Computed properties of FrRb2Ag3As2 (R-3m)

FrRb2Ag3As2 was built from FrRb2Ag3Sb2 (R-3m; itself a constructed crystal) by replacing Sb by As.

Our DFT code relaxed the cell in HSE06, with our DFT code's soft PAW datasets, plane waves to 480 eV, Gaussian smearing of 0.02 eV. A copy was also relaxed with r2SCAN (our DFT code), the machine-learned potential PET-MAD-S 1.6 and MS0 (VASP).

Computing times, on virtual CPUs of a shared AMD EPYC server
Method | k-points | One run
HSE06 (our DFT code) | 5×5×5 | 42 s on 6 CPUs
r2SCAN (our DFT code) | 5×5×5 | 49 s on 1 CPU
MS0 (VASP) | 5×5×5 | not given
MS2 (VASP) | 5×5×5 | not given
B1WC (VASP) | 3×3×3 | not given
PET-MAD-S 1.6 | n/a | under 1 s on 1 CPU
One run is the wall time to compute the 8-atom cell from scratch, at fixed geometry with those k-points, plus any analysis of its bands, orbitals and charges, which differs between methods. Semilocal runs correct the energies, forces and stresses of B1WC (VASP) for a coarse k-mesh, and a single run's time leaves them out.

MS0 is the first meta-GGA “made simple”. MS0 typically makes a semiconductor's gap 0.6 eV too narrow.

data_FrRb2Ag3As2
_symmetry_space_group_name_H-M 'R-3m'
_symmetry_Int_Tables_number 166
_cell_length_a 6.353
_cell_length_b 6.353
_cell_length_c 22.037
_cell_angle_alpha 90
_cell_angle_beta 90
_cell_angle_gamma 120
loop_
_atom_site_label
_atom_site_fract_x
_atom_site_fract_y
_atom_site_fract_z
Rb1 0 0 0.4087
Ag1 0 0.5 0.5
As1 0 0 0.2472
Fr1 0 0 0

Band gap (eV): HSE06 gives 1.88, r2SCAN gives 1.55, MS0 gives 1.52
Formation energy (eV/atom): HSE06 gives −0.400, r2SCAN gives −0.441, PET-MAD-S 1.6 gives −0.421, MS0 gives −0.410
Volume per atom (Å³): HSE06 gives 32.09, r2SCAN gives 31.30, PET-MAD-S 1.6 gives 31.79, MS0 gives 31.62
Bulk modulus (GPa): PET-MAD-S 1.6 gives 23
Harmonic-mean electron mass (m_e): r2SCAN gives 0.308, MS0 gives 0.325
Harmonic-mean hole mass (m_e): MS0 gives 0.81
Shear modulus (GPa): PET-MAD-S 1.6 gives 10
Debye temperature from elasticity (K): PET-MAD-S 1.6 gives 138

At 0 K, HSE06 finds no imaginary vibration at the zone centre.